Relaxed surfaces of LaTe5 (Cmcm)

Miller indices refer to the conventional cell with roughly a = 4.5 Å, b = 16.9 Å, c = 12.5 Å. A slab's termination, or an adsorbate's site, needn't be the most stable one. Unless it was free, the lattice is the bulk crystal's, which may come from another functional.

A (010) slab (4 La and 20 Te atoms), relaxed in r2SCAN+D4 with the first 6 atoms held:
24
Lattice="4.4552 0 0 0 12.4071 0 0 0 31.3995" pbc="T T F"
La 0 3.102 13.428
Te 2.228 1.709 15.261
Te 2.228 4.494 15.261
Te 2.228 7.913 16.138
Te 2.228 10.698 16.138
La 0 9.305 17.972
Te 0 7.929 7.733
Te 0 10.682 7.733
La 2.228 9.305 9.569
Te 2.228 3.102 10.826
Te 0 0.892 10.958
Te 0 5.312 10.958
Te 2.228 7.103 12.051
Te 2.228 11.507 12.051
Te 0 9.305 12.193
Te 0 3.102 19.207
Te 2.228 0.9 19.348
Te 2.228 5.304 19.348
Te 0 7.095 20.442
Te 0 11.516 20.442
Te 2.228 9.305 20.574
La 2.228 3.102 21.831
Te 0 1.725 23.666
Te 0 4.478 23.666

A (081) slab (10 La and 50 Te atoms), relaxed in r2SCAN+D4 with the first 36 atoms held:
60
Lattice="4.4552 0 0 2.2276 50.3207 0 0 0 30.6176" pbc="T T F"
Te 4.455 43.086 12.027
Te 2.228 22.863 12.382
Te 2.228 49.445 12.438
La 4.455 5.434 12.555
Te 2.228 40.929 12.559
Te 4.455 47.233 12.638
Te 2.228 33.061 13.878
Te 2.228 13.373 13.973
La 4.455 24.539 13.961
Te 4.455 39.364 13.957
Te 2.228 7.11 14.133
Te 4.455 30.849 14.078
Te 2.228 10.627 14.433
Te 2.228 37.208 14.489
Te 2.228 4.363 14.594
Te 2.228 28.693 14.61
La 2.228 43.518 14.606
Te 4.455 34.996 14.689
Te 2.228 20.825 15.929
Te 2.228 1.137 16.024
La 4.455 12.303 16.012
Te 4.455 27.128 16.008
Te 4.455 18.613 16.129
Te 4.455 45.194 16.184
Te 2.228 24.972 16.54
Te 4.455 48.711 16.484
Te 4.455 42.448 16.645
Te 2.228 16.456 16.661
Te 4.455 22.76 16.74
La 2.228 31.281 16.657
Te 2.228 8.588 17.98
La 4.455 0.067 18.062
Te 4.455 14.892 18.059
Te 4.455 6.376 18.18
Te 4.455 32.958 18.235
Te 2.228 12.735 18.591
Te 2.228 47.495 7.955
Te 2.228 50.25 7.973
Te 4.455 7.057 9.765
Te 2.228 37.761 9.812
La 4.455 48.883 9.809
Te 2.228 5.133 9.902
Te 4.455 2.872 10.406
Te 2.228 35.064 10.373
Te 2.228 1.207 11.747
Te 2.228 45.358 11.841
Te 2.228 25.576 11.91
La 4.455 36.781 11.89
La 2.228 19.039 18.727
Te 4.455 30.245 18.708
Te 4.455 10.462 18.777
Te 2.228 4.293 18.871
Te 4.455 2.628 20.211
Te 4.455 20.757 20.245
Te 2.228 0.367 20.716
La 2.228 6.938 20.809
Te 4.455 18.06 20.806
Te 2.228 48.764 20.853
Te 4.455 5.571 22.644
Te 4.455 8.326 22.663

A (041) slab (6 La and 30 Te atoms), relaxed in r2SCAN+D4 with the first 20 atoms held:
36
Lattice="4.4552 0 0 2.2276 26.1713 0 0 0 29.4957" pbc="T T F"
Te 2.228 15.57 11.763
Te 4.455 1.256 12.481
Te 2.228 23.236 12.527
Te 2.228 12.93 12.649
Te 2.228 9.409 12.904
Te 4.455 25.274 13.025
Te 4.455 21.083 13.072
Te 2.228 6.769 13.789
La 4.455 14.833 13.945
Te 2.228 19.037 13.935
Te 4.455 17.71 15.561
La 2.228 21.914 15.551
Te 2.228 3.806 15.707
Te 2.228 15.664 16.424
Te 2.228 11.472 16.471
Te 2.228 1.166 16.592
Te 4.455 23.817 16.847
Te 4.455 9.319 17.015
Te 4.455 13.511 16.968
Te 4.455 21.177 17.732
Te 4.455 1.331 7.938
Te 2.228 24.783 8.383
Te 4.455 8.668 8.638
Te 2.228 6.791 9.057
Te 4.455 4.633 9.894
La 2.228 0.29 9.976
Te 2.228 3.213 11.473
La 4.455 7.488 11.64
La 4.455 3.088 17.855
Te 2.228 7.362 18.023
La 2.228 10.286 19.52
Te 4.455 5.942 19.601
Te 2.228 3.785 20.439
Te 4.455 1.908 20.858
Te 4.455 11.963 21.112
Te 4.455 9.245 21.558

A (021) slab (4 La and 20 Te atoms), relaxed in r2SCAN+D4 with the first 6 atoms held:
24
Lattice="4.4552 0 0 2.2276 14.9375 0 0 0 29.4002" pbc="T T F"
Te 2.228 0.135 13.384
Te 2.228 9.41 13.578
Te 2.228 5.379 14.729
Te 4.455 7.476 14.671
Te 4.455 3.446 15.823
Te 4.455 12.721 16.016
Te 4.455 0.594 7.939
Te 4.455 13.772 8.767
Te 2.228 7.948 9.132
Te 2.228 11.849 10.038
Te 2.228 5.6 10.618
La 4.455 0.081 11.118
La 4.455 7.767 11.418
Te 2.228 2.331 11.659
Te 4.455 10.971 12.033
Te 2.228 1.884 17.368
Te 4.455 10.525 17.741
La 2.228 5.089 17.982
La 2.228 12.774 18.282
Te 4.455 7.255 18.782
Te 4.455 1.007 19.363
Te 4.455 4.908 20.268
Te 4.455 14.021 20.633
Te 2.228 12.262 21.461
